Relaxed surfaces of TiRu6Si5 (Cmmm)

Miller indices refer to the conventional cell with roughly a = 4.2 Å, b = 12.6 Å, c = 5.9 Å. A slab's termination, or an adsorbate's site, needn't be the most stable one. Unless it was free, the lattice is the bulk crystal's, which may come from another functional.

A (010) slab (12 Ru, 10 Si and 2 Ti atoms), relaxed in r2SCAN:
24
Lattice="4.1444 0 0 0 5.8659 0 0 0 25.1637" pbc="T T F"
Si 2.072 2.933 7.308
Ru 0 1.508 7.445
Ru 0 4.357 7.445
Si 2.072 0 7.451
Ti 0 0 9.433
Si 0 2.933 9.426
Ru 2.072 1.53 9.517
Ru 2.072 4.336 9.517
Si 2.072 0 11.5
Ru 0 1.485 11.601
Si 2.072 2.933 11.554
Ru 0 4.38 11.601
Ru 2.072 1.485 13.563
Si 0 2.933 13.61
Ru 2.072 4.38 13.563
Si 0 0 13.663
Ru 0 1.53 15.647
Ru 0 4.336 15.647
Ti 2.072 0 15.73
Si 2.072 2.933 15.738
Si 0 0 17.712
Ru 2.072 1.508 17.718
Ru 2.072 4.357 17.718
Si 0 2.933 17.855

A (100) slab (30 Ru, 25 Si and 5 Ti atoms), relaxed in r2SCAN:
60
Lattice="5.8659 0 0 0 12.4673 0 0 0 22.9889" pbc="T T F"
Ti 0 0 7.245
Si 2.933 0 7.196
Si 2.933 4.183 7.306
Si 2.933 8.285 7.306
Si 0 4.17 7.41
Ru 1.506 6.234 7.408
Ru 4.359 6.234 7.408
Si 0 8.297 7.41
Ru 1.507 2.142 7.466
Ru 4.359 2.142 7.466
Ru 1.507 10.326 7.466
Ru 4.359 10.326 7.466
Ru 1.515 0 9.41
Ru 4.351 0 9.41
Si 0 2.03 9.367
Si 2.933 2.071 9.419
Ti 0 6.234 9.392
Si 2.933 6.234 9.379
Si 0 10.438 9.367
Si 2.933 10.396 9.419
Ru 1.487 4.116 9.499
Ru 4.379 4.116 9.499
Ru 1.487 8.352 9.499
Ru 4.379 8.352 9.499
Ti 0 0 11.494
Si 2.933 0 11.494
Ru 1.49 2.097 11.494
Ru 4.376 2.097 11.494
Si 0 4.224 11.494
Si 2.933 4.173 11.494
Ru 1.535 6.234 11.494
Ru 4.331 6.234 11.494
Si 0 8.243 11.494
Si 2.933 8.294 11.494
Ru 1.49 10.371 11.494
Ru 4.376 10.371 11.494
Ru 1.487 4.116 13.49
Ru 4.379 4.116 13.49
Ru 1.487 8.352 13.49
Ru 4.379 8.352 13.49
Ru 1.515 0 13.579
Ru 4.351 0 13.579
Si 0 2.03 13.622
Si 2.933 2.071 13.57
Ti 0 6.234 13.597
Si 2.933 6.234 13.61
Si 0 10.438 13.622
Si 2.933 10.396 13.57
Ru 1.507 2.142 15.523
Ru 4.359 2.142 15.523
Ru 1.507 10.326 15.523
Ru 4.359 10.326 15.523
Si 0 4.17 15.579
Ru 1.506 6.234 15.581
Ru 4.359 6.234 15.581
Si 0 8.297 15.579
Ti 0 0 15.744
Si 2.933 4.183 15.683
Si 2.933 8.285 15.683
Si 2.933 0 15.793

A (132) slab (30 Ru, 25 Si and 5 Ti atoms), relaxed in r2SCAN:
60
Lattice="8.8037 0 0 2.9506 8.2979 0 0 0 23.0686" pbc="T T F"
Ti 8.837 4.148 7.305
Si 2.848 4.154 7.313
Si 0.038 0.025 7.38
Si 5.818 0.007 7.382
Si 5.942 4.18 7.352
Ru 4.356 6.184 7.445
Ru 7.338 6.301 7.423
Si 5.893 8.274 7.375
Ru 1.526 2.023 7.519
Ru 7.31 1.999 7.51
Ru 4.406 2.125 7.508
Ru 10.321 6.299 7.514
Si 8.813 2.048 9.412
Si 5.86 2.081 9.439
Ti 5.876 6.208 9.418
Si 8.775 6.219 9.392
Ru 1.46 0.01 9.469
Ru 4.409 0.057 9.527
Si 2.941 2.074 9.451
Ru 4.378 4.111 9.538
Ru 7.37 4.111 9.481
Ru 10.284 4.179 9.505
Si 2.978 6.243 9.47
Ru 10.221 8.277 9.514
Ti 0 0 11.534
Ru 1.49 2.134 11.501
Ru 4.353 2.071 11.525
Ru 7.338 2.133 11.468
Si 5.877 4.149 11.534
Si 8.806 4.147 11.52
Si 2.948 4.151 11.549
Ru 7.402 6.227 11.544
Si 5.855 8.261 11.513
Si 5.899 0.037 11.556
Ru 4.416 6.165 11.601
Ru 10.265 6.164 11.567
Ru 7.377 4.187 13.53
Ru 7.345 8.241 13.542
Ru 1.533 0.021 13.555
Si 8.776 2.054 13.598
Ru 1.47 4.119 13.563
Ru 4.384 4.187 13.588
Si 5.895 6.217 13.629
Si 8.813 6.224 13.618
Ru 10.294 8.288 13.6
Si 2.98 2.079 13.677
Ti 5.878 2.09 13.651
Si 2.941 6.25 13.656
Ru 10.229 6.275 15.55
Ru 1.433 1.999 15.554
Ru 4.417 1.997 15.646
Ru 7.399 2.114 15.623
Ru 7.348 6.173 15.561
Ru 4.445 6.299 15.559
Si 5.861 0.023 15.693
Si 5.812 4.118 15.716
Si 5.936 8.291 15.686
Si 11.717 8.273 15.688
Si 8.906 4.144 15.756
Ti 2.917 4.15 15.764

A (001) slab (24 Ru, 20 Si and 4 Ti atoms), relaxed in r2SCAN:
48
Lattice="4.1444 0 0 0 12.4673 0 0 0 26.4318" pbc="T T F"
Si 0 0 7.646
Si 0 4.152 7.689
Si 0 8.315 7.689
Ru 2.072 0 8.79
Ru 0 6.234 8.775
Ru 0 2.088 8.861
Ru 2.072 4.067 8.873
Ru 2.072 8.4 8.873
Ru 0 10.38 8.861
Si 2.072 2 10.106
Si 2.072 10.468 10.106
Ti 2.072 6.234 10.155
Ti 0 0 10.335
Si 0 4.208 10.312
Si 0 8.259 10.312
Ru 2.072 0 11.827
Ru 0 2.139 11.785
Ru 2.072 4.128 11.81
Ru 0 6.234 11.821
Ru 2.072 8.34 11.81
Ru 0 10.328 11.785
Si 2.072 2.079 13.184
Si 0 4.155 13.248
Si 2.072 6.234 13.177
Si 0 8.312 13.248
Si 2.072 10.389 13.184
Si 0 0 13.255
Ru 2.072 0 14.611
Ru 0 2.106 14.622
Ru 2.072 4.095 14.647
Ru 0 6.234 14.605
Ru 2.072 8.373 14.647
Ru 0 10.361 14.622
Si 2.072 2.026 16.119
Ti 2.072 6.234 16.097
Si 2.072 10.442 16.119
Ti 0 0 16.277
Si 0 4.234 16.326
Si 0 8.233 16.326
Ru 0 2.167 17.559
Ru 2.072 4.146 17.571
Ru 0 6.234 17.642
Ru 2.072 8.321 17.571
Ru 0 10.301 17.559
Ru 2.072 0 17.657
Si 2.072 2.082 18.743
Si 2.072 10.386 18.743
Si 2.072 6.234 18.786
